Relaxed structures: P4/nmm BaZrN2(001) on Pm-3m BaSnO3(100)

1 cell of BaZrN2(001) on 1 of BaSnO3(100), with [010] along [010]; the film is strained by −0.9% and −0.9% in the plane and +1.2% along its normal. The learned potential PET-MAD placed the film on the substrate, for up to three pairs of terminations. DFT then relaxed up to 6 Å on each side of the interface, with the rest of the substrate held and the rest of the film rigid, and the same atoms of each slab alone.

The interface (11 Ba, 12 N, 15 O, 5 Sn and 6 Zr atoms), relaxed in r2SCAN+rVV10:
49
Lattice="4.1233 0 0 0 4.1233 0 0 0 57.6" pbc="T T F"
O 2.059 2.06 7.086
Ba 0.001 4.122 7.21
O 0 2.06 9.146
Sn 2.061 2.059 9.125
O 2.062 4.122 9.146
O 2.061 2.062 11.196
Ba 4.121 4.12 11.225
O 2.062 0 13.259
O 0 2.062 13.259
Sn 2.062 2.062 13.259
Ba 0 0 15.32
O 2.062 2.062 15.32
O 2.062 0 17.382
O 0 2.062 17.382
Sn 2.062 2.062 17.382
Ba 0 0 19.444
O 2.062 2.062 19.444
O 2.062 0 21.497
O 0 2.062 21.497
Sn 2.062 2.062 21.506
Ba 0 0 23.532
O 2.063 2.062 23.565
O 2.063 0.001 25.589
O 0.001 2.062 25.589
Sn 2.063 2.062 25.646
Ba 0.002 0.001 27.489
N 2.063 2.063 27.795
Zr 2.064 2.063 29.77
N 2.064 0.001 30.527
N 0.002 2.063 30.527
Zr 0.003 0.002 31.268
N 0.003 0.002 33.263
Ba 2.064 2.064 33.467
Ba 0.003 0.002 36.024
N 2.064 2.064 36.228
Zr 2.064 2.064 38.226
N 2.064 0.002 38.978
N 0.003 2.063 38.974
Zr 0.003 0.002 39.727
N 0.003 0.002 41.725
Ba 2.064 2.064 41.93
Ba 0.003 0.002 44.486
N 2.064 2.064 44.69
Zr 2.065 2.064 46.685
N 0.003 2.061 47.419
N 2.067 4.123 47.42
Zr 0.003 0 48.17
N 0.003 4.122 50.151
Ba 2.071 2.062 50.524

The strained slab of P4/nmm BaZrN2(001) alone (6 Ba, 12 N and 6 Zr atoms), relaxed in r2SCAN+rVV10:
24
Lattice="4.1233 0 0 0 4.1233 0 0 0 38.4" pbc="T T F"
Ba 0.016 0.006 7.737
N 2.065 2.067 8.018
Zr 2.069 2.067 9.999
N 2.068 0.006 10.748
N 0.007 2.067 10.748
Zr 0.007 0.006 11.493
N 0.006 0.005 13.487
Ba 2.067 2.067 13.692
Ba 0.006 0.005 16.248
N 2.067 2.067 16.452
Zr 2.067 2.067 18.451
N 2.067 0.005 19.203
N 0.006 2.066 19.199
Zr 0.006 0.005 19.951
N 0.006 0.005 21.95
Ba 2.067 2.067 22.154
Ba 0.006 0.005 24.71
N 2.067 2.067 24.914
Zr 2.068 2.067 26.909
N 2.07 0.003 27.644
N 0.005 2.064 27.643
Zr 0.006 0.003 28.395
N 0.006 0.002 30.375
Ba 2.074 2.065 30.748
